Relaxed structures: P63/mmc Mg(0001) on Fd-3m SrPd2(111)

3 cells of Mg(0001) on 1 of SrPd2(111), with [01-10] along [10-1]; the film is strained by +1.8% and +1.8% in the plane and −0.8% along its normal. The learned potential PET-MAD placed the film on the substrate, for up to three pairs of terminations. DFT then relaxed up to 6 Å on each side of the interface, with the rest of the substrate held and the rest of the film rigid, and the same atoms of each slab alone.

The interface (Mg15Pd12Sr6), relaxed in r2SCAN+rVV10:
33
Lattice="5.5391 0 0 -2.7696 4.797 0 0 0 38.4" pbc="T T F"
Sr 0.002 3.2 6.589
Pd 1.374 0.793 8.203
Pd 4.165 0.796 8.201
Pd 2.769 3.214 8.201
Sr -0.001 3.199 9.928
Pd 2.771 1.6 10.447
Sr 2.766 4.796 11.016
Pd 2.77 0 12.7
Pd -1.385 2.398 12.7
Pd 1.385 2.398 12.7
Sr 5.538 0 14.429
Pd 0.001 3.196 14.934
Sr 2.769 1.597 15.486
Pd 0 1.598 17.189
Pd -1.378 3.989 17.192
Pd 1.382 3.984 17.192
Sr 2.773 1.587 18.79
Pd 2.773 4.787 19.478
Mg -0.787 1.56 21.527
Mg 1.811 3.311 21.53
Mg -1.003 4.68 21.527
Mg 2.787 1.595 24.06
Mg 0.015 3.195 24.125
Mg -2.756 4.795 24.185
Mg 4.624 1.584 26.693
Mg 1.854 3.183 26.693
Mg -0.915 4.782 26.693
Mg 2.777 1.581 29.268
Mg 0.008 3.18 29.268
Mg 2.777 4.779 29.268
Mg -0.915 1.584 31.86
Mg 1.855 3.183 31.86
Mg -0.915 4.782 31.86

The strained slab of P63/mmc Mg(0001) alone (Mg15), relaxed in r2SCAN+rVV10:
15
Lattice="5.5391 0 0 -2.7696 4.797 0 0 0 24" pbc="T T F"
Mg -0.911 1.581 6.837
Mg 1.859 3.182 6.836
Mg -0.913 4.779 6.837
Mg 2.781 1.585 9.427
Mg 0.013 3.183 9.427
Mg -2.758 4.78 9.429
Mg -0.911 1.584 11.996
Mg 1.859 3.183 11.996
Mg -0.911 4.782 11.996
Mg 2.782 1.581 14.571
Mg 0.012 3.18 14.571
Mg -2.757 4.779 14.571
Mg -0.911 1.584 17.164
Mg 1.859 3.183 17.164
Mg -0.911 4.782 17.164

The interface (Mg15Pd12Sr6), relaxed in r2SCAN+rVV10:
33
Lattice="5.5391 0 0 -2.7696 4.797 0 0 0 40.32" pbc="T T F"
Pd 0.001 0.004 7.237
Sr -0.002 3.192 7.475
Pd 1.393 0.801 9.38
Pd 4.148 0.802 9.381
Pd 2.77 3.19 9.378
Sr -0.002 3.196 10.983
Pd 2.77 1.599 11.599
Sr 2.767 4.794 12.132
Pd 2.77 0 13.829
Pd -1.385 2.398 13.829
Pd 1.385 2.398 13.829
Sr 5.535 0.002 15.517
Pd -0.005 3.201 16.057
Sr 2.766 1.601 16.606
Pd -0.005 1.594 18.28
Pd -1.396 4.004 18.29
Pd 1.386 4.003 18.281
Sr 2.76 1.605 19.965
Mg 5.514 0.011 22.58
Mg -0.027 3.211 22.663
Mg 2.744 1.614 23.199
Mg 0.836 1.628 25.497
Mg -1.828 3.296 25.485
Mg 0.942 4.769 25.495
Mg 5.512 0.017 28.056
Mg 2.742 1.616 28.056
Mg -0.027 3.215 28.056
Mg 3.666 0.014 30.631
Mg 0.896 1.613 30.631
Mg 3.666 3.212 30.631
Mg 5.512 0.017 33.223
Mg 2.743 1.616 33.223
Mg -0.027 3.215 33.223
